V3Ir2 (P4/mmm)

V3Ir2 was built from V3Ru2 (P4/mmm; itself a constructed crystal) by replacing Ru by Ir.

Method
Structure relaxed by PBEsol in the program Quantum ESPRESSO. Relaxed separately: the machine-learned potential PET-OMat-S.

Computing times, on virtual CPUs of a shared Intel Xeon server
Method | k-points | One run
PBEsol (Quantum ESPRESSO) | 10×10×2 | 4.1 min on 8 CPUs
r2SCAN (VASP) | 10×10×2 | not given
PET-OMat-S | n/a | under 1 s on 1 CPU
PBEsol+DMFT (w2dynamics) | 12×12×2 | not given
One run is the wall time to compute the 10-atom cell from scratch, at fixed geometry with those k-points, plus any analysis of its bands, orbitals and charges, which differs between methods. DMFT's k-points and times are for primitive cells, which can have fewer atoms, and one run covers its bands and all the iterations of its loop.

The density of states is a broadened average over interpolated bands, and can be 20% or more from the value at the Fermi level itself.

Properties
Property | PBEsol | PET-OMat-S
Formation energy (eV/atom) | −0.395 | −0.404
Volume per atom (Å³) | 13.32 | 13.80
Bulk modulus (GPa) | n/a | 246
Density of states at E_F (states/eV per atom) | 0.98 | n/a

It has no band gap in PBEsol, and the states at the Fermi level are mainly V d. Dynamical mean-field theory (PBEsol+DMFT in w2dynamics; U = 4.9 eV and J = 0.64 eV on V d) describes the paramagnet at 600 K. Such results depend on U and J. The paramagnet is a Fermi liquid. It has a mass enhancement of 1.3 and no large unscreened d moment.

Stability
At 0 K, PET-OMat-S finds no imaginary vibration in a supercell of 40 atoms.

Structure
The crystal is tetragonal (P4/mmm). Its primitive cell in fractional coordinates:
a, b, c = 2.795, 2.795, 17.051 Å; α, β, γ = 90°, 90°, 90°
V 0 0 0
V 0.5 0.5 0.5
V 0 0 0.2078
V 0 0 0.7922
V 0 0 0.4118
V 0 0 0.5882
Ir 0.5 0.5 0.1029
Ir 0.5 0.5 0.8971
Ir 0.5 0.5 0.3146
Ir 0.5 0.5 0.6854